Relaxed structures: amorphous Si87B13 oxynitride with 35% N

A learned potential made each cell by melting and quenching, and DFT then relaxed it at 0 K.

A cell of the glass, with its volume free (B5N21O40Si32), relaxed in r2SCAN+rVV10:
98
Lattice="10.6574 0 0 0 10.6574 0 0 0 10.6574" pbc="T T T"
Si 9.078 0.681 0.02
N 2.011 6.494 0.1
Si 1.784 4.749 0.274
O 4.359 1.648 0.476
O 2.663 10.346 0.533
N 3.162 3.876 0.792
O 4.304 7.829 0.796
Si 0.828 7.236 0.987
Si 1.12 10.264 0.992
O 6.949 8.071 1.181
O 8.104 0.892 1.296
O 9.282 4.171 1.251
O 5.497 5.589 1.314
O 1.049 8.672 1.515
O 10.35 6.429 1.749
O 1.206 4.472 1.922
Si 5.464 8.183 1.889
N 0.776 0.612 2.291
Si 10.271 4.875 2.301
O 5.247 9.736 2.359
Si 2.794 3.87 2.552
Si 7.854 1.243 2.84
Si 5.192 5.472 2.874
O 3.61 5.192 3.088
N 6.248 1.522 3.321
O 6.088 4.116 3.288
N 5.447 7.133 3.317
B 0.398 10.515 3.262
O 8.843 2.39 3.383
N 2.646 2.78 3.717
O 8.161 10.531 3.656
Si 5.355 10.647 3.708
O 8.375 7.837 3.823
B 5.904 2.856 3.872
N 10.018 4.651 3.958
N 10.569 9.534 4.096
O 2.458 8.552 4.213
O 3.975 0.568 4.27
O 0.404 6.791 4.282
Si 8.896 9.318 4.32
Si 9.464 3.149 4.673
B 10.127 5.887 4.717
Si 0.92 8.275 4.68
Si 3.607 2.062 4.834
O 5.813 9.429 4.765
Si 5.48 7.821 4.895
N 5.2 2.837 5.132
O 10.586 2.163 5.357
Si 8.184 7.392 5.426
O 9.235 6.214 5.716
O 8.335 3.509 5.775
O 6.661 7.052 5.76
O 4.157 7.506 5.797
Si 2.92 8.563 5.829
O 8.668 8.907 5.916
N 1.27 8.375 6.35
O 3.228 1.955 6.414
O 3.481 9.889 6.502
Si 5.537 3.534 6.586
Si 0.042 1.554 6.902
O 4.56 4.772 6.917
O 0.486 10.651 6.868
B 0.503 9.308 7.174
O 10.075 4.26 7.398
O 9.208 1.765 7.506
Si 8.589 3.312 7.464
N 6.729 3.213 7.683
O 5.678 10.07 7.846
N 1.18 2.39 7.892
O 2.056 5.098 7.9
Si 2.835 1.93 7.988
Si 4.027 9.773 8.029
Si 0.795 4.05 8.214
O 10.401 8.82 8.206
Si 3.643 4.849 8.272
N 3.422 0.554 8.786
N 3.607 3.217 8.845
N 3.464 8.461 8.878
B 6.919 3.495 9.118
N 8.335 3.719 9.219
O 6.811 8.243 9.199
Si 6.547 9.849 9.199
N 4.36 5.851 9.502
Si 9.568 9.273 9.502
N 8.187 10.387 9.507
N 0.478 4.292 9.919
Si 3.576 7.334 10.054
N 5.913 3.665 10.169
O 7.214 5.991 10.177
O 9.165 7.852 10.272
Si 3.946 0.274 10.4
Si 4.295 3.071 10.413
Si 9.574 3.632 10.379
Si 5.757 5.326 10.427
Si 7.557 7.531 10.439
O 5.431 10.21 10.355
O 9.859 2.059 10.499
N 10.439 10.26 10.579

A cell of the glass, with its volume free (B5N23O41Si34), relaxed in r2SCAN+rVV10:
103
Lattice="10.9657 0 0 0 10.9657 0 0 0 10.9657" pbc="T T T"
N 1.734 0.965 0.025
Si 0.063 1.191 0.095
O 8.279 1.601 0.088
Si 8.546 10.963 0.152
N 4.172 0.555 0.406
Si 5.515 6.734 0.402
N 8.832 4.327 0.763
O 1.077 4.153 1.053
O 4.312 5.857 1.071
O 0.527 6.719 1.063
Si 2.847 0.974 1.384
O 6.301 7.46 1.611
N 10.659 1.024 1.809
N 8.606 10.352 1.791
Si 0.879 5.439 2.017
B 10.057 10.649 2.119
O 3.007 2.331 2.239
Si 9.004 4.438 2.345
O 2.443 10.647 2.266
Si 3.919 5.734 2.651
B 5.624 8.021 2.653
O 2.286 5.702 2.816
O 6 9.331 2.936
N 10.467 5.129 3.021
Si 7.408 10.141 3.041
O 9.027 2.764 3.054
N 10.805 9.896 3.138
O 4.499 4.267 3.204
Si 10.454 1.837 3.263
O 7.743 4.914 3.291
N 4.548 7.288 3.325
O 7.021 0.741 3.455
Si 1.532 10.045 3.46
Si 3.764 2.832 3.587
O 0.645 2.73 3.837
O 2.192 8.602 3.763
O 4.472 1.382 4.121
Si 8.099 1.735 4.111
N 8.227 9.479 4.389
N 9.572 0.89 4.455
Si 3.565 8.127 4.478
Si 9.819 10.119 4.544
Si 10.567 5.33 4.718
N 2.019 0.098 4.771
Si 7.73 4.442 4.846
O 2.877 3.223 4.852
Si 3.738 0.201 4.992
O 7.357 2.852 5.004
O 10.728 6.91 4.998
Si 1.315 3.164 5.304
N 4.297 9.564 5.325
O 9.244 4.657 5.396
O 0.872 4.711 5.475
O 3.126 7.006 5.573
O 6.726 5.332 5.708
B 9.95 7.73 5.702
N 10.458 9.169 5.798
Si 7.768 8.853 5.91
N 6.3 7.996 6.156
Si 1.622 0.735 6.33
N 8.675 7.422 6.268
O 3.505 0.909 6.528
N 0.896 2.149 6.527
Si 7.188 6.592 6.628
Si 5.051 8.927 6.809
Si 2.692 7.132 7.137
O 7.894 9.986 7.055
Si 0.397 9.211 7.232
O 1.261 7.855 7.322
O 1.339 10.52 7.4
O 3.356 3.356 7.476
O 5.71 2.31 7.561
Si 4.132 1.975 7.654
N 3.942 8.057 7.76
O 2.65 5.766 7.95
O 6.978 6.087 8.137
N 5.587 9.767 8.308
O 10.278 9.197 8.387
Si 7.229 10.281 8.518
O 7.536 0.911 8.58
Si 3.299 4.477 8.638
Si 6.709 2.243 8.871
N 3.84 1.222 9.111
O 4.883 4.677 9.092
Si 4.381 8.824 9.199
N 7.619 3.619 9.276
Si 6.529 4.999 9.265
O 2.198 3.981 9.729
O 3.024 9.599 9.724
Si 9.734 9.225 9.876
O 0.017 5.533 10.014
N 8.024 9.728 9.953
Si 2.951 0.196 10.106
B 4.694 1.366 10.306
O 5.832 2.059 10.251
N 10.557 2.712 10.278
Si 0.709 4.073 10.427
O 4.898 7.869 10.382
O 10.085 7.762 10.47
Si 8.822 3.148 10.599
O 6.593 5.812 10.645
N 10.213 10.691 10.653
B 10.837 6.659 10.817

A cell of the glass, with its volume free (B5N21O40Si32), relaxed in r2SCAN+rVV10:
98
Lattice="11.2096 0 0 0 11.2096 0 0 0 11.2096" pbc="T T T"
Si 1.886 4.688 0.071
O 6.96 5.686 0.18
N 9.619 9.74 0.274
O 9.35 2.321 0.696
N 9.903 6.798 0.746
Si 8.078 6.665 0.898
B 2.061 9.799 0.885
O 7.721 0.322 0.967
N 0.999 4.896 1.621
N 0.951 9.94 1.628
Si 10.463 10.15 1.685
Si 8.715 1.308 1.806
Si 11.162 6.297 1.973
O 7.422 7.024 2.318
O 1.067 7.428 2.406
N 9.9 0.322 2.531
O 7.856 2.078 2.914
O 3.35 3.75 2.914
Si 1.672 3.832 2.873
O 1.031 2.315 3.05
Si 0.892 8.91 3.022
O 5.682 5.196 3.205
O 10.217 6.377 3.302
N 10.466 9.359 3.304
O 8.555 4.549 3.354
Si 6.437 6.601 3.545
B 10.315 10.742 3.748
Si 4.496 4.357 3.936
O 5.346 7.756 3.93
Si 8.534 3.066 3.988
O 2.067 9.472 3.953
O 1.311 4.571 4.286
Si 9.101 5.777 4.292
Si 0.198 1.784 4.382
O 10.025 2.613 4.371
O 3.717 5.49 4.824
N 7.605 6.549 4.831
N 10.964 0.142 4.859
O 5.121 3.271 4.991
O 7.666 3.131 5.305
Si 4.77 8.207 5.404
Si 2.81 9.733 5.376
N 4.578 10.01 5.366
Si 2.317 5.007 5.478
O 9.931 5.238 5.544
O 1.139 2.122 5.626
N 3.129 8.137 5.905
O 6.289 1.096 6.039
Si 6.29 2.737 6.008
B 7.213 7.098 6.11
B 0.31 10.743 6.102
O 1.513 6.097 6.3
N 1.787 10.748 6.298
Si 5.217 11.165 6.449
O 2.762 3.832 6.519
N 5.763 7.292 6.494
O 4.002 0.889 6.968
Si 1.516 2.903 6.971
Si 10.222 4.694 7.02
O 8.213 7.532 6.956
Si 2.198 7.335 7.077
O 10.709 10.196 7.104
O 0.337 3.904 7.323
O 9.009 3.734 7.433
O 6.439 3.423 7.508
O 0.86 8.112 7.483
Si 2.569 0.43 7.569
O 5.9 10.283 7.708
O 10.231 5.984 7.974
Si 5.011 6.936 8.051
N 1.75 1.782 8.196
N 3.322 6.942 8.266
Si 8.914 6.858 8.263
Si 11.06 9.052 8.285
Si 7.737 3.982 8.38
O 2.96 10.578 8.72
N 7.717 5.696 8.821
Si 6.341 9.427 8.956
N 9.703 8.211 9.083
N 6.025 7.851 9.175
N 4.979 5.629 9.273
B 3.517 6.064 9.505
O 0.657 9.564 9.573
O 10.79 2.53 9.67
O 8.086 3.111 9.714
O 9.031 0.662 9.887
Si 1.177 2.086 9.865
Si 6.45 6.197 9.902
Si 2.008 10.39 10.012
O 7.135 10.19 10.057
Si 9.342 2.223 10.266
O 1.312 0.579 10.469
N 2.642 5.921 10.563
N 1.937 3.155 10.822
Si 9.567 8.155 10.813
Si 8.371 10.805 10.89
O 7.947 7.86 10.993
N 2.967 9.672 11.187

A cell of the glass, with its volume free (B5N21O40Si32), relaxed in r2SCAN+rVV10:
98
Lattice="10.9722 0 0 0 10.9722 0 0 0 10.9722" pbc="T T T"
Si 10.315 4.636 0.028
O 3.808 5.613 0.05
N 10.421 9.951 0.536
B 0.726 10.755 0.504
N 6.304 3.943 0.769
O 1.751 6.853 1.033
O 7.149 6.568 1.073
O 2.04 4.227 1.158
O 7.824 10.639 1.186
Si 6.362 0.424 1.399
O 10.673 5.076 1.584
O 1.319 0.05 1.682
O 5.279 10.24 1.722
O 9.193 7.847 1.838
Si 1.254 5.475 1.887
Si 10.299 9.01 2.045
Si 5.861 3.303 2.291
O 6.436 1.743 2.376
Si 7.734 7.263 2.396
Si 2.134 7.629 2.459
O 4.247 3.286 2.628
O 3.611 8.294 2.639
O 0.816 8.602 2.623
Si 5.094 9.112 2.905
B 1.528 0.276 3
N 6.524 8.248 3.104
O 9.607 9.995 3.089
O 1.787 6.176 3.282
O 2.805 0.147 3.438
O 6.394 4.336 3.377
N 0.496 0.744 3.89
N 7.93 6.545 3.945
Si 3.679 3.091 4.144
O 2.051 2.926 4.178
Si 9.945 0.041 4.261
O 4.96 9.995 4.259
O 8.727 1.133 4.371
Si 7.413 5.025 4.426
B 7.316 7.929 4.397
O 8.55 3.882 4.531
Si 3.921 0.184 4.626
O 4.415 1.733 4.671
Si 0.952 1.978 4.945
O 4.064 4.328 5.133
Si 8.801 2.488 5.282
N 7.698 8.757 5.375
N 10.463 2.58 5.622
O 10.106 10.144 5.622
O 6.596 5.024 5.849
O 2.801 8.153 6.165
N 3.38 10.782 6.164
Si 8.812 9.429 6.318
Si 5.11 4.618 6.354
O 7.698 2.363 6.522
N 1.509 1.574 6.577
B 2.283 0.399 6.909
Si 0.205 2.593 7.145
Si 3.279 9.382 7.199
O 8.242 10.695 7.236
N 5.125 3.196 7.35
N 4.577 5.978 7.254
Si 3.199 7.003 7.267
O 0.549 4.16 7.377
O 9.33 8.474 7.598
Si 6.617 2.379 7.745
O 1.77 6.408 7.725
O 6.769 7.863 7.998
N 2.144 10.388 8.038
O 10.148 2.229 8.294
N 4.073 8.177 8.271
N 6.154 0.759 8.428
Si 5.422 7.038 8.396
Si 1.299 5.047 8.457
Si 3.888 3.131 8.636
Si 7.718 0.062 8.682
Si 8.184 8.215 8.667
O 3.045 1.759 8.824
N 2.707 4.289 9.027
N 7.551 2.97 9.182
Si 2.687 0.267 9.381
Si 9.165 2.373 9.558
O 7.867 9.598 9.64
B 5.379 0.53 9.707
N 6.117 6.036 9.731
N 8.82 0.746 9.834
N 4.896 3.383 9.92
O 8.61 7.272 9.853
O 4.207 10.795 9.854
N 0.682 5.213 10.055
O 1.414 0.242 10.391
Si 6.366 2.753 10.472
Si 2.38 4.847 10.64
Si 7.649 6.182 10.566
Si 5.204 4.884 10.665
O 8.79 5.054 10.682
O 10.056 3.014 10.767
N 6.016 1.113 10.866
Si 8.89 10.484 10.953

A cell of the glass, with its volume free (B5N23O41Si34), relaxed in r2SCAN+rVV10:
103
Lattice="10.7877 0 0 0 10.7877 0 0 0 10.7877" pbc="T T T"
N 2.382 3.261 0.12
Si 8.233 6.75 0.054
O 10.581 9.823 0.092
O 4.796 4.381 0.233
O 9.546 5.82 0.248
Si 4.02 2.944 0.527
Si 3.597 8.044 0.739
O 6.895 9.635 0.703
N 8.838 0.882 0.941
Si 7.141 0.44 1.004
Si 9.275 4.41 1.009
O 0.827 1.201 1.072
B 7.251 8.511 1.218
Si 10.358 0.196 1.258
Si 1.226 2.774 1.306
O 4.129 9.463 1.36
N 7.672 7.337 1.521
N 10.633 3.666 1.559
O 3.473 6.897 1.85
N 4.135 2.51 2.199
N 6.045 0.54 2.359
O 8.445 4.671 2.387
N 0.803 6.076 2.419
O 10.48 10.154 2.625
Si 4.941 9.974 2.693
N 1.855 3.33 2.831
Si 2.159 6.831 2.84
Si 0.559 4.543 2.908
O 6.522 3.232 2.961
O 1.842 8.464 2.958
B 3.218 3.203 3.112
Si 5.529 2.002 3.179
O 5.741 8.717 3.323
Si 7.965 3.669 3.552
Si 0.646 9.313 3.624
O 8.732 2.21 3.665
O 3.877 10.52 3.784
O 2.88 6.118 4.132
O 3.843 3.518 4.333
O 10.421 4.441 4.279
B 6.235 7.859 4.298
O 5.626 6.62 4.497
O 10.451 8.34 4.459
O 1.407 10.359 4.59
Si 2.883 0.039 5.027
Si 9.088 1.359 5.014
N 5.305 1.725 4.986
O 7.809 4.353 5.034
O 7.309 8.244 5.046
O 8.749 10.546 4.98
B 3.971 2.368 5.093
Si 4.124 6.403 5.09
O 10.685 1.664 5.181
N 2.751 1.675 5.454
O 3.843 7.899 5.638
Si 10.731 4.699 5.851
Si 8.042 9.398 5.943
Si 1.221 2.236 5.975
O 1.356 3.882 6.048
Si 10.631 7.901 5.995
N 7.922 1.937 6.175
O 10.78 6.283 6.167
Si 6.369 1.213 6.349
O 3.953 5.345 6.322
Si 8.073 3.623 6.481
O 1.304 8.411 6.487
O 3.293 10.151 6.452
Si 2.878 8.613 6.693
N 6.744 10.305 6.761
N 9.717 3.79 6.933
N 9.335 8.64 6.906
O 0.804 1.798 7.506
O 5.661 1.789 7.726
O 7.032 4.041 7.665
N 8.393 6.274 7.801
B 5.994 9.719 7.85
Si 3.747 5.024 7.877
O 5.924 8.336 7.945
Si 10.438 2.774 8.143
N 3.218 7.971 8.212
O 3.302 3.493 8.301
Si 9.248 7.574 8.319
Si 7.124 5.49 8.427
N 5.196 5.783 8.543
Si 4.775 7.541 8.754
N 2.428 5.585 8.927
O 5.324 10.376 8.868
O 9.405 1.832 8.991
N 0.232 7.638 8.972
Si 1.942 7.184 9.087
Si 5.565 1.176 9.237
O 0.486 3.711 9.169
Si 2.07 3.946 9.385
O 8.656 8.006 9.821
O 4.448 1.798 10.229
N 7.051 5.721 10.152
N 6.926 1.265 10.266
Si 8.496 1.915 10.335
Si 5.389 5.723 10.373
Si 0.499 8.528 10.378
N 4.742 7.34 10.46
N 2.079 8.079 10.644
O 8.477 3.46 10.753
